Relaxed structures from a DFT study of La on Hf's site in a stack of monoclinic HfO2(010) between TiN(001) electrodes with 7.5 more O per nm²

They can include metastable forms and reference structures, such as a clean host or a free molecule. Learned potentials proposed many of the starting structures, and made any amorphous part.

A periodic cell (Hf55LaN60O128Ti60), relaxed in r2SCAN:
304
Lattice="10.59 0 0 3.6134 10.0883 0 0.1705 -0.6816 30.7804" pbc="T T T"
Ti 1.573 4.259 0.022
Ti 3.887 5.982 0.048
Ti 12.752 8.498 0.034
Ti 3.296 1.746 0.159
N 10.096 4.854 0.212
N 5.956 5.503 0.234
N 8.291 7.245 0.153
N 9.59 0.381 0.332
N 5.306 1.458 0.346
N 1.221 2.183 0.313
N 7.579 3.111 0.329
N 3.59 3.871 0.293
N 12.432 6.39 0.256
N 4.264 7.991 0.334
N 10.711 8.902 0.253
N 6.584 9.713 0.342
Ti 10.026 4.739 2.133
Ti 8.324 7.242 2.095
N 7.397 0.932 2.243
Ti 7.695 3.035 2.231
Ti 9.457 0.513 2.278
Ti 5.346 1.355 2.325
N 3.267 1.767 2.338
Ti 1.179 2.196 2.303
N 12.096 4.298 2.27
N 8.02 5.162 2.292
Ti 5.983 5.557 2.266
N 3.903 5.965 2.299
Ti 12.411 6.394 2.304
N 12.747 8.483 2.314
Ti 10.665 8.919 2.259
N 8.641 9.319 2.348
Ti 6.602 9.696 2.315
N 0.928 0.066 2.355
N 9.742 2.629 2.387
N 5.639 3.469 2.382
Ti 3.615 3.882 2.358
N 10.352 6.819 2.381
N 6.299 7.626 2.373
Ti 4.238 8.053 2.355
N 9.441 0.511 4.446
Ti 3.284 1.77 4.442
N 1.211 2.195 4.446
Ti 12.078 4.32 4.427
N 10.057 4.721 4.441
Ti 12.72 8.474 4.441
Ti 0.901 0.085 4.465
Ti 7.39 0.933 4.451
N 5.338 1.352 4.459
Ti 9.736 2.652 4.452
N 7.703 3.047 4.479
Ti 5.667 3.474 4.482
N 3.578 3.877 4.467
Ti 8.041 5.13 4.482
N 5.972 5.548 4.471
Ti 3.891 5.97 4.453
N 12.412 6.398 4.468
Ti 10.361 6.805 4.452
N 8.332 7.229 4.484
Ti 6.306 7.626 4.49
N 4.22 8.066 4.469
N 10.689 8.904 4.454
Ti 8.662 9.295 4.465
N 6.588 9.747 4.462
N 12.739 8.498 6.545
N 8.645 9.35 6.523
N 0.922 0.077 6.56
Ti 9.432 0.5 6.602
N 7.389 0.93 6.641
Ti 5.319 1.343 6.606
N 3.27 1.781 6.552
Ti 1.216 2.234 6.603
N 9.754 2.62 6.584
N 5.646 3.462 6.613
Ti 3.547 3.902 6.6
N 12.089 4.315 6.556
N 8.035 5.143 6.565
N 3.891 5.977 6.616
N 6.284 7.65 6.635
Ti 4.178 8.048 6.574
Ti 6.618 9.757 6.571
Ti 7.726 3.013 6.681
Ti 5.991 5.552 6.669
Ti 12.395 6.405 6.72
N 10.357 6.796 6.688
Ti 10.699 8.938 6.665
Ti 8.36 7.243 6.779
Ti 10.067 4.695 6.907
N 1.264 2.121 8.543
N 9.492 0.411 8.569
N 5.244 1.407 8.586
N 3.56 3.944 8.615
N 4.216 8.062 8.632
N 10.723 8.911 8.644
N 6.592 9.745 8.602
N 7.681 2.974 8.667
N 5.923 5.568 8.656
N 12.434 6.575 8.659
N 8.309 7.508 8.677
Ti 0.925 0.074 8.756
N 10.109 4.604 8.794
Ti 5.594 3.409 8.878
Ti 6.272 7.742 8.917
Ti 3.969 5.966 8.979
Ti 7.418 0.885 9.078
Ti 3.266 1.727 9.202
Ti 10.301 6.956 9.244
Ti 12.764 8.436 9.285
Ti 9.775 2.453 9.384
Ti 1.638 4.011 9.517
Ti 8.522 9.577 9.498
Ti 8.05 4.834 9.801
O 1.074 0.341 10.507
O 6.401 0.368 10.547
O 8.643 1.245 10.602
O 3.801 0.72 10.748
O 2.766 2.91 10.657
O 10.927 2.903 10.684
O 5.587 3.326 10.651
O 9.233 6.166 10.686
O 11.284 7.748 10.834
O 6.095 7.941 10.811
O 12.296 5.263 10.914
O 4.112 5.945 10.857
O 8.544 3.608 11.002
O 13.628 8.436 11.008
O 6.913 5.51 11.122
O 8.572 8.564 11.131
Hf 4.822 9.085 11.928
Hf 5.225 4.724 12.08
La 10.448 4.66 12.106
Hf 10.252 9.138 12.07
Hf 12.962 6.823 12.158
Hf 7.605 7.071 12.224
Hf 3.044 1.823 12.34
Hf 8.294 1.998 12.439
O 1.508 0.701 13.058
O 6.802 0.816 13.112
O 4.419 3.174 13.264
O 3.605 5.594 13.382
O 6.174 5.934 13.391
O 3.687 8.135 13.432
O 6.357 8.394 13.406
O 11.656 8.401 13.409
O 1.814 3.166 13.477
O 7.04 3.328 13.464
O 9.039 8.273 13.532
O 9.448 0.688 13.564
O 9.624 3.109 13.586
O 8.763 5.784 13.558
O 11.666 5.978 13.554
O 4.138 0.742 13.701
Hf 5.693 1.94 14.449
Hf 11.038 1.854 14.437
Hf 4.952 6.962 14.573
Hf 10.263 6.965 14.605
Hf 3.034 4.175 14.855
Hf 8.342 4.199 14.936
Hf 7.609 9.224 14.929
Hf 12.885 9.21 14.888
O 0.385 0.172 15.593
O 5.674 0.231 15.64
O 4.711 5.263 15.669
O 10.017 5.263 15.708
O 4.271 2.81 15.945
O 1.635 2.79 15.986
O 6.935 2.824 15.986
O 3.501 7.829 16.05
O 6.165 7.872 15.987
O 11.468 7.887 16.008
O 9.592 2.807 16.07
O 8.81 7.851 16.093
O 8.325 0.241 16.332
O 2.12 5.275 16.3
O 7.39 5.319 16.327
O 3.021 0.224 16.365
Hf 5.723 4.21 17.063
Hf 11.026 4.171 17.075
Hf 4.923 9.245 17.085
Hf 10.226 9.267 17.086
Hf 3.04 1.94 17.48
Hf 8.345 1.94 17.507
Hf 7.52 6.985 17.534
Hf 12.811 6.961 17.512
O 1.325 0.881 18.177
O 6.633 0.88 18.204
O 5.799 5.919 18.217
O 11.106 5.908 18.214
O 4.47 3.32 18.514
O 1.831 3.323 18.621
O 7.121 3.338 18.62
O 9.771 3.326 18.572
O 3.655 8.365 18.565
O 6.303 8.376 18.618
O 8.956 8.381 18.581
O 11.606 8.365 18.623
O 3.971 0.885 18.971
O 9.274 0.87 18.973
O 3.162 5.907 18.958
O 8.457 5.914 18.963
Hf 5.693 1.946 19.654
Hf 10.992 1.934 19.66
Hf 4.871 6.986 19.665
Hf 10.174 6.985 19.66
Hf 3.102 4.197 20.09
Hf 8.399 4.196 20.096
Hf 12.87 9.241 20.096
Hf 7.58 9.253 20.09
O 0.392 0.211 20.773
O 5.679 0.231 20.783
O 4.81 5.276 20.806
O 10.105 5.277 20.81
O 1.674 2.811 21.136
O 6.966 2.818 21.139
O 6.147 7.854 21.128
O 11.441 7.851 21.139
O 4.321 2.816 21.182
O 9.617 2.804 21.19
O 3.503 7.864 21.231
O 8.799 7.871 21.215
O 7.453 5.279 21.536
O 12.756 5.271 21.533
O 3.031 0.216 21.564
O 8.325 0.216 21.562
Hf 5.761 4.213 22.237
Hf 11.051 4.198 22.229
Hf 4.932 9.246 22.257
Hf 10.223 9.254 22.255
Hf 3.059 1.93 22.667
Hf 8.347 1.927 22.678
Hf 7.537 7.003 22.673
Hf 12.83 6.985 22.684
O 1.335 0.871 23.383
O 6.627 0.87 23.406
O 5.883 5.88 23.479
O 11.184 5.863 23.458
O 4.487 3.337 23.689
O 9.776 3.336 23.681
O 6.331 8.387 23.735
O 8.973 8.389 23.746
O 1.827 3.306 23.766
O 7.114 3.308 23.771
O 3.679 8.387 23.785
O 11.621 8.37 23.761
O 8.573 5.91 24.025
O 9.264 0.877 24.144
O 3.266 5.913 24.058
O 3.984 0.902 24.151
Hf 10.97 1.948 24.831
Hf 4.914 7.021 24.847
Hf 10.212 6.994 24.818
Hf 5.678 1.959 24.861
Hf 3.054 4.214 25.167
Hf 8.327 4.25 25.169
Hf 7.543 9.284 25.302
Hf 12.855 9.255 25.317
O 5.557 0.31 26.119
O 10.829 0.325 26.054
O 9.536 2.943 26.228
O 6.146 7.987 26.215
O 1.619 2.79 26.336
O 6.892 2.87 26.335
O 4.297 3.001 26.28
O 4.493 5.543 26.295
O 9.819 5.485 26.268
O 8.831 7.93 26.3
O 11.498 7.872 26.254
O 12.463 5.247 26.397
O 7.195 5.339 26.405
O 3.549 7.96 26.452
O 8.146 0.279 26.692
O 2.881 0.369 26.664
Hf 10.256 9.112 27.334
Hf 4.991 9.275 27.348
Hf 10.978 4.156 27.518
Hf 5.699 4.41 27.591
Hf 8.301 2.07 27.674
Hf 2.808 6.453 27.725
Hf 8.292 6.503 27.737
Hf 3.162 2.108 27.787
O 10.017 2.63 28.616
O 11.659 5.698 28.645
O 4.922 2.809 28.712
O 6.591 5.926 28.71
O 9.947 7.487 28.744
O 0.621 0.304 28.935
O 1.923 3.292 28.907
O 7.247 3.409 28.913
O 9.234 5.045 28.853
O 4.041 5.352 28.896
O 7.67 8.133 28.898
O 12.998 7.926 29.036
O 5.249 8.182 29.044
O 6.308 -0.162 29.117
O 3.299 0.751 29.196
O 8.518 0.796 29.239
Ti 10.239 1.396 30.024
Ti 10.577 6.135 30.131
Ti 6.422 7.066 30.247
Ti 8.875 8.608 30.213
Ti 8.199 4.349 30.421
Ti 5.767 2.842 30.455
Ti 4.82 9.283 30.55
Ti 7.464 0.306 30.698

A periodic cell (Hf55LaN60O128Ti60), relaxed in r2SCAN:
304
Lattice="10.59 0 0 3.6134 10.0883 0 0.1705 -0.6816 30.7804" pbc="T T T"
Ti 1.563 4.259 0.02
Ti 3.871 5.984 0.042
Ti 12.733 8.495 0.039
Ti 3.281 1.746 0.162
N 10.078 4.861 0.216
N 5.941 5.51 0.235
N 8.275 7.242 0.155
N 9.58 0.377 0.337
N 5.289 1.455 0.347
N 1.206 2.185 0.318
N 7.554 3.114 0.335
N 3.574 3.871 0.297
N 12.417 6.389 0.261
N 4.25 7.989 0.34
N 10.695 8.902 0.258
N 6.564 9.711 0.345
Ti 10.01 4.737 2.134
Ti 8.306 7.241 2.101
N 7.38 0.933 2.246
Ti 7.678 3.036 2.231
Ti 9.438 0.514 2.278
Ti 5.326 1.354 2.331
N 3.246 1.766 2.343
Ti 1.16 2.196 2.305
N 12.077 4.297 2.279
N 8.003 5.161 2.302
Ti 5.966 5.557 2.273
N 3.886 5.965 2.305
Ti 12.393 6.392 2.314
N 12.728 8.485 2.321
Ti 10.649 8.918 2.263
Ti 6.584 9.696 2.316
N 0.909 0.068 2.367
N 9.723 2.628 2.392
N 5.621 3.469 2.383
Ti 3.595 3.884 2.366
N 10.335 6.817 2.388
N 6.283 7.627 2.378
Ti 4.219 8.054 2.366
N 8.621 9.319 2.352
Ti 3.258 1.77 4.447
Ti 12.056 4.317 4.437
N 10.04 4.72 4.448
Ti 12.699 8.481 4.448
Ti 0.878 0.092 4.475
N 9.421 0.511 4.46
Ti 7.367 0.934 4.455
N 5.315 1.352 4.461
N 1.188 2.198 4.462
Ti 9.72 2.651 4.464
N 7.683 3.045 4.484
Ti 5.649 3.47 4.481
N 3.557 3.877 4.468
Ti 8.028 5.124 4.489
N 5.958 5.548 4.474
Ti 3.875 5.971 4.462
N 12.394 6.396 4.474
Ti 10.341 6.799 4.458
N 8.316 7.226 4.491
Ti 6.291 7.629 4.495
N 4.202 8.068 4.471
N 10.67 8.903 4.458
Ti 8.644 9.294 4.469
N 6.567 9.748 4.467
N 8.623 9.346 6.523
N 0.899 0.086 6.572
Ti 9.406 0.505 6.636
Ti 5.292 1.343 6.61
N 3.23 1.79 6.567
N 9.725 2.621 6.563
N 5.622 3.466 6.604
Ti 3.537 3.897 6.577
N 12.066 4.313 6.604
N 8.027 5.135 6.587
N 3.881 5.978 6.619
N 6.269 7.648 6.635
Ti 4.159 8.05 6.559
N 12.722 8.492 6.554
Ti 6.599 9.759 6.589
N 7.363 0.927 6.654
Ti 1.181 2.234 6.655
Ti 7.704 3.012 6.705
Ti 5.977 5.553 6.659
Ti 12.376 6.405 6.698
N 10.342 6.782 6.705
Ti 10.679 8.934 6.671
Ti 8.347 7.24 6.783
Ti 10.046 4.674 6.967
N 9.482 0.384 8.6
N 5.194 1.421 8.568
N 1.171 2.183 8.621
N 3.552 3.937 8.6
N 4.194 8.064 8.638
N 10.706 8.902 8.633
N 6.565 9.753 8.588
Ti 0.903 0.038 8.75
N 7.607 2.983 8.668
N 5.942 5.567 8.658
N 12.428 6.512 8.663
N 8.287 7.487 8.685
Ti 5.558 3.424 8.878
N 10.149 4.563 8.866
Ti 6.25 7.697 8.921
Ti 3.964 6.016 8.968
Ti 7.3 0.88 9.052
Ti 3.165 1.798 9.218
Ti 1.709 4.239 9.315
Ti 10.281 6.969 9.258
Ti 12.754 8.44 9.303
Ti 8.424 9.586 9.525
Ti 9.745 2.34 9.616
Ti 8.025 4.854 9.741
O 1.134 0.272 10.481
O 6.254 0.358 10.506
O 8.421 1.141 10.586
O 2.526 2.95 10.645
O 3.744 0.786 10.728
O 5.449 3.317 10.651
O 9.23 6.179 10.704
O 4.104 5.97 10.846
O 11.287 7.787 10.807
O 6.1 7.913 10.8
O 8.503 3.602 10.943
O 12.288 5.296 10.883
O 13.629 8.455 11.015
O 6.914 5.479 11.105
O 8.539 8.581 11.14
O 10.516 2.362 11.18
Hf 4.86 9.082 11.946
La 10.483 4.59 12.036
Hf 5.21 4.749 12.064
Hf 10.257 9.167 12.055
Hf 12.961 6.836 12.159
Hf 7.642 7.03 12.215
Hf 3.053 1.885 12.321
Hf 8.422 2.011 12.415
O 1.573 0.702 13.061
O 6.877 0.827 13.066
O 4.455 3.201 13.269
O 7.121 3.301 13.448
O 3.61 5.609 13.382
O 6.197 5.923 13.385
O 3.716 8.138 13.433
O 6.392 8.382 13.395
O 11.691 8.4 13.382
O 1.85 3.185 13.486
O 8.8 5.763 13.527
O 11.642 5.958 13.492
O 9.072 8.268 13.509
O 9.51 0.692 13.571
O 4.186 0.757 13.651
O 9.686 3.153 13.652
Hf 5.754 1.94 14.404
Hf 11.085 1.856 14.434
Hf 4.983 6.965 14.572
Hf 10.287 6.951 14.575
Hf 3.075 4.173 14.868
Hf 8.378 4.194 14.931
Hf 7.638 9.246 14.9
Hf 12.915 9.211 14.881
O 0.414 0.175 15.596
O 5.717 0.235 15.599
O 4.737 5.27 15.669
O 10.035 5.281 15.72
O 4.312 2.81 15.941
O 1.672 2.797 15.989
O 6.967 2.828 15.973
O 3.527 7.832 16.045
O 6.19 7.883 15.977
O 11.491 7.884 15.987
O 9.627 2.811 16.098
O 8.827 7.868 16.073
O 3.055 0.233 16.349
O 8.353 0.24 16.326
O 2.139 5.285 16.289
O 7.411 5.327 16.32
Hf 5.756 4.208 17.054
Hf 11.049 4.175 17.073
Hf 4.953 9.249 17.08
Hf 10.248 9.268 17.063
Hf 3.071 1.945 17.473
Hf 8.37 1.94 17.503
Hf 7.547 6.991 17.518
Hf 12.833 6.967 17.504
O 1.356 0.884 18.175
O 6.647 0.881 18.186
O 5.825 5.922 18.212
O 11.135 5.91 18.216
O 4.497 3.323 18.51
O 1.859 3.326 18.617
O 7.148 3.337 18.614
O 9.799 3.334 18.583
O 3.68 8.37 18.56
O 6.33 8.379 18.611
O 8.981 8.384 18.569
O 11.629 8.37 18.612
O 3.994 0.888 18.969
O 9.298 0.873 18.97
O 3.186 5.911 18.951
O 8.481 5.918 18.956
Hf 5.718 1.946 19.645
Hf 11.018 1.937 19.654
Hf 4.896 6.986 19.654
Hf 10.195 6.988 19.651
Hf 3.125 4.201 20.083
Hf 8.423 4.2 20.089
Hf 12.893 9.243 20.089
Hf 7.603 9.254 20.082
O 0.414 0.213 20.769
O 5.704 0.231 20.775
O 4.832 5.28 20.802
O 10.124 5.284 20.81
O 1.696 2.814 21.134
O 6.988 2.819 21.134
O 6.168 7.856 21.123
O 11.462 7.854 21.133
O 4.343 2.817 21.178
O 9.639 2.807 21.192
O 3.524 7.866 21.229
O 8.819 7.874 21.21
O 2.186 5.273 21.53
O 7.472 5.281 21.533
O 3.053 0.216 21.561
O 8.347 0.217 21.56
Hf 5.78 4.214 22.23
Hf 11.069 4.201 22.224
Hf 10.242 9.255 22.248
Hf 4.951 9.247 22.251
Hf 3.076 1.932 22.66
Hf 8.366 1.929 22.672
Hf 7.555 7.005 22.666
Hf 12.848 6.988 22.678
O 1.352 0.872 23.379
O 6.643 0.871 23.4
O 5.899 5.881 23.475
O 11.201 5.864 23.456
O 4.503 3.339 23.687
O 9.793 3.338 23.681
O 6.349 8.387 23.734
O 8.992 8.39 23.743
O 1.843 3.306 23.766
O 7.13 3.307 23.769
O 3.697 8.389 23.784
O 11.638 8.371 23.761
O 8.59 5.912 24.023
O 3.999 0.904 24.149
O 9.278 0.879 24.146
O 3.281 5.915 24.058
Hf 10.986 1.947 24.826
Hf 4.931 7.019 24.843
Hf 10.228 6.994 24.815
Hf 5.692 1.957 24.854
Hf 3.067 4.217 25.163
Hf 8.342 4.252 25.163
Hf 7.56 9.284 25.296
Hf 12.872 9.255 25.316
O 5.577 0.308 26.113
O 10.85 0.322 26.05
O 9.545 2.942 26.229
O 6.163 7.985 26.215
O 1.627 2.789 26.339
O 6.899 2.87 26.334
O 4.307 3.001 26.28
O 4.504 5.544 26.295
O 9.829 5.486 26.267
O 8.845 7.931 26.299
O 11.514 7.869 26.257
O 12.473 5.243 26.399
O 7.202 5.336 26.4
O 3.563 7.962 26.455
O 8.164 0.277 26.698
O 2.9 0.369 26.663
Hf 10.269 9.111 27.334
Hf 5.01 9.273 27.346
Hf 10.982 4.155 27.514
Hf 5.705 4.402 27.582
Hf 8.305 2.071 27.672
Hf 2.805 6.461 27.722
Hf 8.291 6.506 27.731
Hf 3.165 2.11 27.785
O 10.019 2.63 28.619
O 11.655 5.698 28.644
O 4.917 2.813 28.716
O 6.589 5.92 28.706
O 9.941 7.487 28.745
O 0.612 0.289 28.933
O 1.921 3.292 28.91
O 7.247 3.409 28.911
O 9.229 5.047 28.851
O 4.031 5.357 28.899
O 7.661 8.131 28.897
O 12.982 7.925 29.041
O 5.239 8.168 29.043
O 6.299 -0.164 29.117
O 3.283 0.753 29.198
O 8.507 0.805 29.248
Ti 10.237 1.383 30.015
Ti 10.568 6.129 30.129
Ti 6.414 7.051 30.246
Ti 8.865 8.606 30.209
Ti 8.188 4.353 30.417
Ti 5.752 2.847 30.462
Ti 4.809 9.264 30.549
Ti 7.445 0.31 30.702

A periodic cell (Hf55LaN60O128Ti60), relaxed in r2SCAN:
304
Lattice="10.59 0 0 3.6134 10.0883 0 0.1705 -0.6816 30.7804" pbc="T T T"
Ti 12.598 8.494 0.031
Ti 3.143 1.715 0.131
N 8.147 7.224 0.114
N 9.939 4.851 0.197
N 5.802 5.515 0.2
N 12.283 6.374 0.243
N 10.572 8.9 0.236
N 9.443 0.363 0.33
N 5.141 1.422 0.315
N 1.08 2.182 0.295
N 7.387 3.096 0.317
N 3.44 3.85 0.287
N 4.106 7.962 0.322
N 6.437 9.687 0.311
Ti 9.873 4.715 2.124
Ti 8.166 7.228 2.079
N 7.235 0.923 2.225
Ti 7.54 3.023 2.191
Ti 5.819 5.54 2.218
Ti 10.503 8.909 2.203
N 0.769 0.042 2.326
Ti 9.296 0.509 2.267
Ti 5.189 1.336 2.303
N 3.101 1.745 2.298
Ti 1.014 2.177 2.27
Ti 3.425 3.87 2.337
N 11.933 4.28 2.258
N 7.847 5.149 2.262
N 3.737 5.941 2.291
Ti 12.237 6.376 2.288
N 10.192 6.817 2.325
N 6.134 7.604 2.334
Ti 4.078 8.03 2.348
N 12.579 8.47 2.293
N 8.485 9.301 2.312
Ti 6.432 9.685 2.278
N 9.574 2.617 2.369
N 5.475 3.457 2.351
Ti 0.732 0.054 4.449
N 9.27 0.489 4.443
Ti 7.228 0.933 4.44
N 5.173 1.331 4.441
Ti 3.129 1.73 4.398
N 1.035 2.164 4.402
Ti 9.545 2.614 4.447
N 3.411 3.843 4.43
N 9.864 4.721 4.416
Ti 7.846 5.096 4.432
N 5.785 5.525 4.429
Ti 3.721 5.951 4.44
N 12.241 6.387 4.429
Ti 10.172 6.832 4.408
N 8.156 7.218 4.428
Ti 6.14 7.601 4.442
N 4.049 8.034 4.424
Ti 12.553 8.47 4.414
N 10.526 8.915 4.41
Ti 8.504 9.315 4.42
N 6.431 9.711 4.416
N 7.523 3.025 4.467
Ti 5.487 3.425 4.454
Ti 11.902 4.289 4.457
N 3.096 1.733 6.442
N 0.767 0.012 6.506
Ti 1.025 2.143 6.53
N 9.551 2.612 6.524
Ti 3.373 3.822 6.533
N 7.789 5.143 6.478
N 10.191 6.885 6.451
Ti 4.027 7.976 6.487
N 12.568 8.464 6.511
N 8.496 9.319 6.49
Ti 6.485 9.716 6.523
Ti 9.261 0.483 6.607
Ti 5.138 1.329 6.626
N 5.462 3.428 6.609
N 11.873 4.283 6.588
N 3.679 5.923 6.565
Ti 12.2 6.43 6.59
N 6.12 7.592 6.587
N 7.227 0.929 6.679
Ti 9.783 4.778 6.651
Ti 5.798 5.519 6.666
Ti 8.173 7.255 6.722
Ti 10.535 8.919 6.718
Ti 7.555 2.99 6.781
Ti 0.868 -0.166 8.494
N 1.173 2.006 8.465
N 9.74 5.275 8.467
N 6.444 9.654 8.545
N 9.402 0.233 8.644
N 4.92 1.43 8.592
N 3.282 3.861 8.579
Ti 11.77 4.176 8.575
N 5.572 5.585 8.593
N 4.045 7.972 8.613
N 12.248 6.374 8.672
N 8.123 7.53 8.668
N 10.612 8.924 8.659
N 7.397 3.006 8.752
Ti 5.377 3.355 8.885
Ti 3.616 5.872 8.866
Ti 6.146 7.52 8.948
Ti 7.366 0.864 9.143
Ti 2.868 1.819 9.385
Ti 9.984 7.008 9.378
Ti 12.701 8.392 9.351
Ti 8.291 9.616 9.517
O 10.375 3.506 9.768
Ti 8.341 4.516 9.905
Ti 10.248 1.661 10.103
O 1.121 0.421 10.325
O 6.195 0.446 10.507
O 8.469 1.05 10.746
O 5.143 3.278 10.688
O 2.353 2.903 10.831
O 6.078 7.869 10.801
O 3.597 0.589 10.852
O 6.916 5.44 10.86
O 3.584 5.865 10.867
O 9.404 6.005 10.89
O 11.483 7.783 10.876
O 8.762 8.412 10.982
O 13.787 8.632 11.029
O 8.564 3.615 11.379
O 10.517 1.933 11.849
La 10.994 4.302 11.941
Hf 5.101 4.882 11.894
Hf 5.071 9.251 11.902
Hf 10.372 9.233 12.017
Hf 7.79 6.873 12.162
Hf 13.109 7.195 12.333
Hf 3.312 1.957 12.39
Hf 8.538 2.022 12.609
O 1.802 0.754 13.122
O 6.91 0.856 13.08
O 6.216 5.933 13.195
O 11.645 6.07 13.249
O 4.652 3.358 13.298
O 3.93 8.327 13.432
O 6.591 8.373 13.373
O 11.872 8.542 13.439
O 2.074 3.249 13.532
O 3.656 5.79 13.473
O 9.232 8.332 13.451
O 7.317 3.275 13.695
O 9.941 3.339 13.741
O 8.805 5.851 13.662
O 4.34 0.843 13.753
O 9.531 0.839 13.932
Hf 11.251 1.903 14.471
Hf 5.912 1.993 14.517
Hf 5.175 7.025 14.531
Hf 10.404 6.976 14.54
Hf 3.286 4.238 14.921
Hf 7.807 9.256 14.901
Hf 8.574 4.233 15.015
Hf 13.067 9.272 15.032
O 5.906 0.25 15.634
O 4.981 5.309 15.639
O 0.612 0.208 15.651
O 10.259 5.339 15.734
O 1.843 2.836 16.012
O 4.478 2.858 15.987
O 6.363 7.904 15.976
O 11.634 7.897 15.999
O 7.12 2.835 16.121
O 3.708 7.84 16.061
O 8.982 7.892 16.073
O 9.794 2.841 16.173
O 2.328 5.32 16.328
O 3.244 0.244 16.389
O 7.602 5.344 16.414
O 8.533 0.233 16.489
Hf 11.213 4.203 17.111
Hf 5.915 4.251 17.109
Hf 5.13 9.264 17.112
Hf 10.394 9.285 17.113
Hf 3.219 1.963 17.503
Hf 7.703 7.03 17.546
Hf 12.981 7.002 17.531
Hf 8.508 1.99 17.572
O 1.505 0.906 18.205
O 6.782 0.902 18.247
O 5.964 5.972 18.238
O 11.287 5.933 18.252
O 4.634 3.353 18.542
O 1.999 3.351 18.641
O 9.942 3.374 18.631
O 3.817 8.402 18.579
O 6.475 8.409 18.642
O 9.12 8.408 18.593
O 7.276 3.377 18.688
O 11.767 8.386 18.652
O 4.128 0.917 19.007
O 9.431 0.913 19.04
O 3.324 5.941 18.977
O 8.617 5.952 18.997
Hf 5.848 1.973 19.683
Hf 11.154 1.956 19.682
Hf 5.025 7.017 19.682
Hf 10.33 7.006 19.682
Hf 3.252 4.232 20.109
Hf 8.555 4.232 20.134
Hf 7.731 9.285 20.117
Hf 13.022 9.271 20.121
O 0.545 0.232 20.799
O 5.823 0.256 20.818
O 4.955 5.308 20.824
O 10.249 5.315 20.851
O 1.819 2.839 21.157
O 4.462 2.845 21.205
O 7.11 2.837 21.178
O 9.766 2.829 21.224
O 6.288 7.881 21.151
O 8.94 7.896 21.232
O 11.583 7.874 21.171
O 3.645 7.888 21.255
O 3.166 0.238 21.583
O 8.469 0.23 21.593
O 2.304 5.296 21.554
O 7.582 5.306 21.559
Hf 5.891 4.236 22.258
Hf 11.186 4.218 22.254
Hf 5.066 9.263 22.282
Hf 10.359 9.269 22.278
Hf 8.478 1.949 22.691
Hf 3.181 1.959 22.673
Hf 7.664 7.033 22.681
Hf 12.957 7.015 22.7
O 1.462 0.889 23.401
O 6.761 0.882 23.427
O 6.008 5.903 23.5
O 11.317 5.88 23.485
O 4.597 3.361 23.706
O 9.891 3.357 23.7
O 1.94 3.319 23.784
O 7.224 3.318 23.779
O 3.806 8.403 23.809
O 6.455 8.404 23.761
O 9.101 8.403 23.759
O 11.744 8.384 23.806
O 8.703 5.928 24.019
O 4.111 0.91 24.139
O 3.387 5.935 24.068
O 9.389 0.885 24.163
Hf 5.778 1.96 24.847
Hf 11.076 1.952 24.836
Hf 10.329 7 24.837
Hf 5.033 7.029 24.875
Hf 3.148 4.254 25.178
Hf 8.42 4.284 25.161
Hf 7.659 9.305 25.303
Hf 12.977 9.271 25.348
O 5.677 0.317 26.12
O 10.958 0.335 26.078
O 9.593 2.951 26.225
O 6.936 2.893 26.33
O 4.362 3.01 26.29
O 9.868 5.502 26.269
O 4.559 5.553 26.294
O 11.626 7.845 26.315
O 6.272 7.993 26.253
O 8.936 7.951 26.3
O 1.677 2.806 26.355
O 12.505 5.248 26.396
O 7.226 5.349 26.365
O 3.663 7.992 26.482
O 2.993 0.406 26.624
O 8.236 0.281 26.69
Hf 10.345 9.111 27.358
Hf 5.134 9.303 27.384
Hf 10.995 4.159 27.507
Hf 5.74 4.366 27.547
Hf 8.324 2.089 27.654
Hf 2.754 6.54 27.702
Hf 8.252 6.548 27.707
Hf 3.168 2.14 27.775
O 10.019 2.625 28.624
O 11.599 5.722 28.624
O 4.879 2.824 28.745
O 6.547 5.909 28.678
O 9.872 7.496 28.744
O 9.179 5.067 28.822
O 0.486 0.201 28.926
O 1.892 3.309 28.904
O 7.252 3.425 28.862
O 3.931 5.381 28.889
O 7.571 8.159 28.851
O 12.846 7.963 29.031
O 5.139 8.104 29.034
O 6.204 -0.163 29.1
O 3.091 0.728 29.145
O 8.401 0.827 29.233
Ti 10.155 1.325 29.985
Ti 10.476 6.115 30.108
Ti 6.309 7.008 30.228
Ti 8.758 8.607 30.18
Ti 8.11 4.378 30.37
Ti 5.615 2.845 30.511
Ti 4.674 9.195 30.547
Ti 7.323 0.326 30.683
Ti 12.198 3.566 30.766
Ti 3.899 5.304 30.762
